Relaxed crystal structures

FeInIrS5 (P3m1), relaxed in r2SCAN+rVV10:
{"group": "P3m1", "cell": {"a": 3.728, "c": 12.622}, "sites": [["Fe", "1a", 0, 0, 0], ["In", "1b", "1/3", "2/3", 0.3055], ["Ir", "1c", "2/3", "1/3", 0.7217], ["S", "1a", 0, 0, 0.1781], ["S", "1a", 0, 0, 0.8038], ["S", "1b", "1/3", "2/3", 0.6332], ["S", "1b", "1/3", "2/3", 0.9824], ["S", "1c", "2/3", "1/3", 0.41]]}

FeInIrS5 (Cc), relaxed in r2SCAN+rVV10:
{"group": "Cc", "cell": {"a": 14.548, "b": 6.022, "c": 6.15, "beta": 87.02}, "sites": [["Ir", "4a", 0.062, 0.2511, 0.03], ["Fe", "4a", 0.944, 0.2533, 0.4703], ["In", "4a", 0.2597, 0.254, 0.4931], ["S", "4a", 0.0926, 0.3887, 0.3833], ["S", "4a", 0.9166, 0.4039, 0.1324], ["S", "4a", 0.9973, 0.9512, 0.2472], ["S", "4a", 0.2064, 0.1491, 0.91], ["S", "4a", 0.3078, 0.3408, 0.0742]]}

FeInIrS5 (C2/m), relaxed in r2SCAN+rVV10:
{"group": "C2/m", "cell": {"a": 24.689, "b": 3.657, "c": 7.254, "beta": 102.42}, "sites": [["In", "4i", 0.1072, 0.5, 0.8477], ["Ir", "4i", 0.206, 0, 0.6155], ["Fe", "4i", 0.9452, 0, 0.7177], ["S", "4i", -0.0039, 0.5, 0.7531], ["S", "4i", 0.1165, 0, 0.0949], ["S", "4i", 0.1075, 0, 0.5854], ["S", "4i", 0.2132, 0.5, 0.8303], ["S", "4i", 0.2021, 0.5, 0.4038]]}

InIrS3 (C2/m), no spin, relaxed in r2SCAN+rVV10:
{"group": "C2/m", "cell": {"a": 15.117, "b": 3.719, "c": 7.16, "beta": 99.88}, "sites": [["In", "4i", 0.0881, 0, 0.8364], ["Ir", "4i", 0.1702, 0.5, 0.3366], ["S", "4i", 0.1936, 0, 0.14], ["S", "4i", 0.1752, 0, 0.5509], ["S", "4i", 0.0106, 0.5, 0.2689]]}

FeInIrS5 (P-1), relaxed in r2SCAN+rVV10:
{"group": "P-1", "cell": {"a": 7.489, "b": 7.486, "c": 23.953, "alpha": 99.5, "beta": 80.45, "gamma": 119.9}, "sites": [["Fe", "1a", 0, 0, 0], ["Fe", "1d", 0.5, 0, 0], ["Fe", "1c", 0, 0.5, 0], ["Fe", "1e", 0.5, 0.5, 0], ["Fe", "2i", 0.1105, 0.3961, 0.1325], ["Fe", "2i", 0.6001, 0.8506, 0.1325], ["Ir", "2i", 0.6208, 0.3825, 0.1368], ["Ir", "2i", 0.1459, 0.8881, 0.134], ["In", "2i", 0.2565, 0.7502, 0.2575], ["In", "2i", 0.9114, 0.0934, 0.2785], ["Ir", "2i", 0.3812, 0.1302, 0.3803], ["Ir", "2i", 0.8699, 0.6202, 0.3803], ["In", "2i", 0.3828, 0.6164, 0.3849], ["In", "2i", 0.8506, 0.1494, 0.455], ["S", "2i", 0.3263, 0.6728, 0.0173], ["S", "2i", 0.2998, 0.6959, 0.1072], ["S", "2i", 0.7316, 0.0194, 0.0538], ["S", "2i", 0.9736, 0.7648, 0.0518], ["S", "2i", 0.2297, 0.2677, 0.0533], ["S", "2i", 0.8789, 0.3409, 0.0821], ["S", "2i", 0.6571, 0.6229, 0.0821], ["S", "2i", 0.3845, 0.131, 0.0799], ["S", "2i", 0.935, 0.0618, 0.1698], ["S", "2i", 0.3906, 0.522, 0.1885], ["S", "2i", 0.4627, 0.0601, 0.1888], ["S", "2i", 0.9265, 0.5987, 0.191], ["S", "2i", 0.0528, 0.4616, 0.3228], ["S", "2i", 0.5432, 0.9451, 0.3234], ["S", "2i", 0.078, 0.9272, 0.3272], ["S", "2i", 0.5742, 0.4259, 0.3275], ["S", "2i", 0.1833, 0.816, 0.4318], ["S", "2i", 0.6915, 0.7745, 0.4415], ["S", "2i", 0.2259, 0.3072, 0.4411], ["S", "2i", 0.6675, 0.334, 0.4359]]}

FeInIrS5 (P2/m), relaxed in r2SCAN+rVV10:
{"group": "P2/m", "cell": {"a": 7.24, "b": 3.677, "c": 23.184, "beta": 95.3}, "sites": [["Ir", "2m", 0.3335, 0, 0.0753], ["Ir", "2n", 0.8214, 0.5, 0.0726], ["Fe", "2m", 0.9095, 0, 0.2187], ["Fe", "2n", 0.2271, 0.5, 0.4401], ["In", "2n", 0.4062, 0.5, 0.2643], ["In", "2m", 0.7286, 0, 0.3914], ["S", "2m", 0.0079, 0, 0.0497], ["S", "2m", 0.6484, 0, 0.1068], ["S", "2n", 0.352, 0.5, 0.0142], ["S", "2n", 0.3322, 0.5, 0.1417], ["S", "2n", 0.9544, 0.5, 0.1691], ["S", "2m", 0.6587, 0, 0.2705], ["S", "2m", 0.1767, 0, 0.2778], ["S", "2n", 0.4746, 0.5, 0.3842], ["S", "2n", 0.9642, 0.5, 0.3802], ["S", "2m", 0.2472, 0, 0.4928]]}

FeInIrS5 (C2/m), relaxed in r2SCAN+rVV10:
{"group": "C2/m", "cell": {"a": 25.094, "b": 3.662, "c": 7.113, "beta": 106.31}, "sites": [["Fe", "4i", 0.1364, 0, 0.5277], ["In", "4i", 0.2999, 0, 0.8884], ["Ir", "2a", 0, 0, 0], ["Ir", "2d", 0, 0.5, 0.5], ["S", "4i", 0.0355, 0, 0.7192], ["S", "4i", 0.1915, 0, 0.8439], ["S", "4i", 0.1957, 0, 0.3404], ["S", "4i", 0.4185, 0, 0.5807], ["S", "4i", 0.4385, 0, 0.8963]]}

InGaIrS5 (Cm), no spin, relaxed in r2SCAN+rVV10:
{"group": "Cm", "cell": {"a": 23.531, "b": 3.712, "c": 7.291, "beta": 101.29}, "sites": [["Ir", "2a", 0, 0, 0], ["Ir", "2a", 0.0064, 0.5, 0.5207], ["In", "2a", 0.1756, 0.5, 0.1439], ["In", "2a", 0.3217, 0, 0.9494], ["Ga", "2a", 0.1515, 0, 0.6076], ["Ga", "2a", 0.3601, 0.5, 0.4927], ["S", "2a", 0.0349, 0, 0.7209], ["S", "2a", 0.9769, 0, 0.3132], ["S", "2a", 0.0637, 0.5, 0.0671], ["S", "2a", 0.1023, 0.5, 0.4885], ["S", "2a", 0.9386, 0.5, 0.9362], ["S", "2a", 0.9172, 0.5, 0.5855], ["S", "2a", 0.2006, 0, 0.9115], ["S", "2a", 0.2106, 0, 0.3793], ["S", "2a", 0.3148, 0.5, 0.19], ["S", "2a", 0.3003, 0.5, 0.7038]]}

FeInIrS5 (P-1), relaxed in r2SCAN+rVV10:
{"group": "P-1", "cell": {"a": 7.14, "b": 7.246, "c": 34.705, "alpha": 93, "beta": 93.98, "gamma": 90.02}, "sites": [["Fe", "1a", 0, 0, 0], ["Fe", "1c", 0, 0.5, 0], ["Fe", "2i", 0.3601, 0.1074, 0.4324], ["Fe", "2i", 0.3613, 0.6073, 0.4323], ["Fe", "2i", 0.4377, 0.296, 0.1944], ["Fe", "2i", 0.4377, 0.8016, 0.1944], ["Fe", "2i", 0.5, 0.25, 0], ["In", "2i", 0.0587, 0.443, 0.7723], ["In", "2i", 0.0605, 0.9408, 0.7634], ["In", "2i", 0.241, 0.3309, 0.316], ["In", "2i", 0.2411, 0.8279, 0.316], ["In", "2i", 0.2692, 0.41, 0.6412], ["In", "2i", 0.289, 0.9094, 0.6386], ["Ir", "2i", 0.0767, 0.2243, 0.9011], ["Ir", "2i", 0.0767, 0.7261, 0.9011], ["Ir", "2i", 0.1401, 0.1344, 0.5368], ["Ir", "2i", 0.1401, 0.6339, 0.5368], ["Ir", "2i", 0.4311, 0.0246, 0.0979], ["Ir", "2i", 0.4322, 0.5246, 0.0981], ["S", "2i", 0.011, 0.4222, 0.6897], ["S", "2i", 0.0115, 0.9214, 0.6866], ["S", "2i", 0.0377, 0.964, 0.8566], ["S", "2i", 0.0415, 0.464, 0.8564], ["S", "2i", 0.0842, 0.1173, 0.4686], ["S", "2i", 0.0844, 0.6173, 0.4685], ["S", "2i", 0.1253, 0.149, 0.6033], ["S", "2i", 0.1254, 0.6519, 0.6032], ["S", "2i", 0.1286, 0.9858, 0.9434], ["S", "2i", 0.1296, 0.4858, 0.9434], ["S", "2i", 0.193, 0.309, 0.2364], ["S", "2i", 0.193, 0.8096, 0.2364], ["S", "2i", 0.1969, 0.2545, 0.017], ["S", "2i", 0.1969, 0.754, 0.017], ["S", "2i", 0.2332, 0.271, 0.0818], ["S", "2i", 0.2332, 0.77, 0.0818], ["S", "2i", 0.3001, 0.1934, 0.7673], ["S", "2i", 0.3001, 0.6902, 0.7673], ["S", "2i", 0.3384, 0.0405, 0.1616], ["S", "2i", 0.3427, 0.3481, 0.3957], ["S", "2i", 0.3429, 0.8486, 0.3958], ["S", "2i", 0.3483, 0.5408, 0.1626], ["S", "2i", 0.3539, 0.3835, 0.5338], ["S", "2i", 0.3539, 0.8836, 0.534], ["S", "2i", 0.3761, 0.2187, 0.8787], ["S", "2i", 0.3761, 0.7204, 0.8787], ["S", "2i", 0.4403, 0.4901, 0.9605], ["S", "2i", 0.4401, 0.9901, 0.9605], ["S", "2i", 0.4828, 0.0773, 0.3068], ["S", "2i", 0.4848, 0.5774, 0.3074]]}

FeInIrS5 (C2/m), relaxed in r2SCAN+rVV10:
{"group": "C2/m", "cell": {"a": 69.859, "b": 3.686, "c": 7.267, "beta": 96.46}, "sites": [["Ir", "2a", 0, 0, 0], ["Ir", "2d", 0, 0.5, 0.5], ["Ir", "4i", 0.0519, 0, 0.65], ["Ir", "4i", 0.0504, 0.5, 0.1498], ["Fe", "4i", 0.0986, 0, 0.2186], ["Fe", "4i", 0.1732, 0.5, 0.0526], ["Fe", "4i", 0.2127, 0.5, 0.5856], ["In", "4i", 0.1148, 0.5, 0.7492], ["In", "4i", 0.1569, 0, 0.5188], ["In", "4i", 0.2292, 0, 0.1202], ["S", "4i", 0.0083, 0, 0.3191], ["S", "4i", 0.0209, 0.5, 0.985], ["S", "4i", 0.0312, 0.5, 0.6602], ["S", "4i", 0.0443, 0, 0.3329], ["S", "4i", 0.061, 0, 0.9732], ["S", "4i", 0.0739, 0.5, 0.6594], ["S", "4i", 0.0828, 0.5, 0.2773], ["S", "4i", 0.1178, 0, 0.5049], ["S", "4i", 0.1169, 0, 0.9882], ["S", "4i", 0.1545, 0.5, 0.7701], ["S", "4i", 0.1534, 0.5, 0.2759], ["S", "4i", 0.1907, 0, 0.0665], ["S", "4i", 0.1953, 0, 0.5728], ["S", "4i", 0.2314, 0.5, 0.8688], ["S", "4i", 0.2324, 0.5, 0.362]]}

InGaIrS5 (P2/m), no spin, relaxed in r2SCAN+rVV10:
{"group": "P2/m", "cell": {"a": 7.248, "b": 3.693, "c": 23.433, "beta": 97.37}, "sites": [["Ir", "2m", 0.344, 0, 0.0749], ["Ir", "2n", 0.8289, 0.5, 0.072], ["Ga", "2m", 0.8737, 0, 0.2147], ["Ga", "2n", 0.7308, 0.5, 0.4377], ["In", "2n", 0.4051, 0.5, 0.2571], ["In", "2m", 0.1974, 0, 0.3945], ["S", "2m", 0.0152, 0, 0.0501], ["S", "2m", 0.6615, 0, 0.1039], ["S", "2n", 0.3517, 0.5, 0.0145], ["S", "2n", 0.377, 0.5, 0.1414], ["S", "2n", 0.9682, 0.5, 0.1685], ["S", "2m", 0.1696, 0, 0.2754], ["S", "2m", 0.6513, 0, 0.2723], ["S", "2n", 0.4441, 0.5, 0.3808], ["S", "2n", 0.9531, 0.5, 0.3778], ["S", "2m", 0.7443, 0, 0.4938]]}

FeInIrS5 (P2/m), relaxed in HSE06+D3:
{"group": "P2/m", "cell": {"a": 7.151, "b": 3.656, "c": 23.024, "beta": 96.58}, "sites": [["Ir", "2m", 0.3437, 0, 0.0752], ["Ir", "2n", 0.8274, 0.5, 0.0719], ["Fe", "2m", 0.8922, 0, 0.2155], ["Fe", "2n", 0.7301, 0.5, 0.4393], ["In", "2n", 0.424, 0.5, 0.2606], ["In", "2m", 0.1974, 0, 0.3921], ["S", "2m", 0.0126, 0, 0.0477], ["S", "2m", 0.6605, 0, 0.1066], ["S", "2n", 0.3588, 0.5, 0.0144], ["S", "2n", 0.3514, 0.5, 0.1413], ["S", "2n", 0.9645, 0.5, 0.1679], ["S", "2m", 0.1818, 0, 0.2732], ["S", "2m", 0.6641, 0, 0.2728], ["S", "2n", 0.4459, 0.5, 0.3822], ["S", "2n", 0.9538, 0.5, 0.3785], ["S", "2m", 0.7459, 0, 0.4938]]}

FeInIrS5 (C2/m), relaxed in HSE06+D3:
{"group": "C2/m", "cell": {"a": 24.833, "b": 3.648, "c": 7.044, "beta": 105.57}, "sites": [["Fe", "4i", 0.1365, 0, 0.5332], ["In", "4i", 0.2991, 0, 0.8832], ["Ir", "2a", 0, 0, 0], ["Ir", "2d", 0, 0.5, 0.5], ["S", "4i", 0.0357, 0, 0.7165], ["S", "4i", 0.1917, 0, 0.8511], ["S", "4i", 0.1981, 0, 0.3446], ["S", "4i", 0.4196, 0, 0.5906], ["S", "4i", 0.4384, 0, 0.8994]]}

FeInIrS5 (C2/m), relaxed in r2SCAN+rVV10:
{"group": "C2/m", "cell": {"a": 14.263, "b": 7.031, "c": 22.463, "beta": 101.88}, "sites": [["Fe", "4i", 0.1244, 0, 0.0762], ["Fe", "4i", 0.3753, 0, 0.9234], ["Fe", "8j", 0.1247, 0.2512, 0.923], ["In", "4i", 0.1252, 0, 0.6136], ["In", "4i", 0.3015, 0, 0.5101], ["In", "8j", 0.0958, 0.2485, 0.35], ["Ir", "4i", 0.1286, 0, 0.7697], ["Ir", "4i", 0.3681, 0, 0.233], ["Ir", "8j", 0.1256, 0.2496, 0.2352], ["S", "4i", 0.0196, 0, 0.8961], ["S", "4i", 0.0219, 0, 0.2081], ["S", "4i", 0.0553, 0, 0.4237], ["S", "4i", 0.2303, 0, 0.2744], ["S", "4i", 0.23, 0, 0.9499], ["S", "4i", 0.2683, 0, 0.7282], ["S", "4i", 0.2699, 0, 0.0496], ["S", "4i", 0.4571, 0, 0.582], ["S", "4i", 0.48, 0, 0.1043], ["S", "4i", 0.4794, 0, 0.7911], ["S", "8j", 0.0806, 0.2502, 0.0123], ["S", "8j", 0.0884, 0.2444, 0.6977], ["S", "8j", 0.1679, 0.2495, 0.1398], ["S", "8j", 0.1722, 0.2522, 0.8354], ["S", "8j", 0.2246, 0.2445, 0.5724]]}
